Relaxed structures: P63/mmc MoTe2(0001) on P-3m1 La2O2S(0001)

4 cells of MoTe2(0001) on 3 of La2O2S(0001), with [2-1-10] along [1-100]; the film is strained by −1.3% and −1.3% in the plane and +1.2% along its normal. The learned potential PET-MAD placed the film on the substrate, for up to three pairs of terminations. DFT then relaxed up to 6 Å on each side of the interface, with the rest of the substrate held and the rest of the film rigid, and the same atoms of each slab alone.

The interface (18 La, 16 Mo, 18 O, 9 S and 32 Te atoms), relaxed in r2SCAN+rVV10:
93
Lattice="0 7.0017 0 -6.0636 -3.5008 0 0 0 60.48" pbc="T T F"
O -2.026 -1.17 6.699
O -4.048 2.33 6.699
O -0.005 2.33 6.699
La -4.048 -2.337 7.267
La -2.027 1.164 7.267
La -0.006 4.665 7.267
S -4.047 0 9.234
S -0.005 0.001 9.234
S -2.026 3.501 9.234
La -2.028 -1.17 11.191
La -4.049 2.331 11.191
La -0.007 2.331 11.191
O -4.042 -2.334 11.824
O -2.021 1.167 11.824
O 0 4.668 11.824
O -2.021 -1.167 13.604
O -4.042 2.334 13.604
O 0 2.334 13.604
La -4.042 -2.334 14.238
La -2.021 1.167 14.238
La 0 4.668 14.238
S -4.042 0 16.179
S 0 0 16.179
S -2.021 3.501 16.179
La -2.021 -1.167 18.121
La -4.042 2.334 18.121
La 0 2.334 18.121
O -4.042 -2.334 18.755
O -2.021 1.167 18.755
O 0 4.668 18.755
O -2.021 -1.167 20.535
O -4.042 2.334 20.535
O 0 2.334 20.535
La -6.062 1.166 21.171
La -2.02 1.166 21.171
La -4.041 4.668 21.171
S -4.041 0 23.112
S -6.054 3.497 23.109
S -2.019 3.499 23.112
La -6.051 -1.172 25.052
La -4.043 2.337 25.053
La -2.011 5.828 25.052
O -6.058 1.181 25.612
O -1.994 1.151 25.587
O -4.048 4.658 25.609
Te -5.571 -0.182 28.737
Te -5.578 3.343 28.728
Te -2.531 5.102 28.737
Te -2.563 1.606 28.752
Mo -4.556 -1.92 30.545
Mo -1.533 -0.147 30.547
Mo -1.53 3.346 30.549
Mo -4.582 1.588 30.55
Te -5.574 -0.17 32.358
Te -2.553 1.599 32.356
Te -5.578 3.343 32.36
Te -2.537 5.099 32.357
Te -4.541 -1.917 35.857
Te -1.509 -0.167 35.857
Te -4.541 1.583 35.857
Te -1.509 3.334 35.857
Mo -5.55 -0.168 37.668
Mo -2.518 1.582 37.668
Mo -5.55 3.333 37.668
Mo -2.518 5.083 37.668
Te -4.541 -1.919 39.48
Te -1.509 -0.169 39.48
Te -4.541 1.581 39.48
Te -1.509 3.332 39.48
Te -5.557 -0.161 43.065
Te -2.525 1.589 43.065
Te -5.557 3.34 43.065
Te -2.525 5.09 43.065
Mo -4.549 -1.911 44.875
Mo -1.517 -0.161 44.875
Mo -4.549 1.589 44.875
Mo -1.517 3.34 44.875
Te -5.557 -0.161 46.686
Te -2.525 1.589 46.686
Te -5.557 3.339 46.686
Te -2.525 5.09 46.686
Te -4.547 -1.907 50.178
Te -1.515 -0.157 50.178
Te -4.547 1.593 50.178
Te -1.515 3.344 50.178
Mo -5.557 -0.157 51.987
Mo -2.525 1.594 51.987
Mo -5.557 3.344 51.987
Mo -2.525 5.095 51.987
Te -4.545 -1.909 53.792
Te -1.513 -0.159 53.792
Te -4.545 1.592 53.792
Te -1.513 3.342 53.792

The strained slab of P63/mmc MoTe2(0001) alone (16 Mo and 32 Te atoms), relaxed in r2SCAN+rVV10:
48
Lattice="0 7.0017 0 -6.0636 -3.5008 0 0 0 38.4" pbc="T T F"
Te -5.494 -0.212 6.674
Te -2.462 1.538 6.673
Te -5.494 3.289 6.674
Te -2.463 5.039 6.674
Mo -4.487 -1.963 8.478
Mo -1.455 -0.212 8.478
Mo -4.486 1.539 8.479
Mo -1.455 3.289 8.478
Te -5.495 -0.211 10.288
Te -2.462 1.538 10.288
Te -5.495 3.288 10.288
Te -2.464 5.039 10.287
Te -4.487 -1.954 13.791
Te -1.456 -0.204 13.791
Te -4.487 1.547 13.791
Te -1.456 3.297 13.791
Mo -5.497 -0.205 15.602
Mo -2.465 1.546 15.602
Mo -5.497 3.296 15.602
Mo -2.465 5.047 15.602
Te -4.487 -1.956 17.415
Te -1.456 -0.206 17.415
Te -4.487 1.545 17.415
Te -1.456 3.295 17.415
Te -5.503 -0.198 20.999
Te -2.472 1.552 20.999
Te -5.503 3.303 20.999
Te -2.472 5.053 20.999
Mo -4.495 -1.948 22.81
Mo -1.463 -0.198 22.81
Mo -4.495 1.553 22.81
Mo -1.463 3.303 22.81
Te -5.503 -0.198 24.62
Te -2.471 1.552 24.62
Te -5.503 3.303 24.62
Te -2.471 5.053 24.62
Te -4.493 -1.944 28.112
Te -1.461 -0.194 28.112
Te -4.493 1.557 28.112
Te -1.461 3.307 28.112
Mo -5.503 -0.193 29.922
Mo -2.471 1.557 29.922
Mo -5.503 3.307 29.922
Mo -2.471 5.058 29.922
Te -4.492 -1.946 31.727
Te -1.46 -0.195 31.727
Te -4.492 1.555 31.727
Te -1.46 3.305 31.727
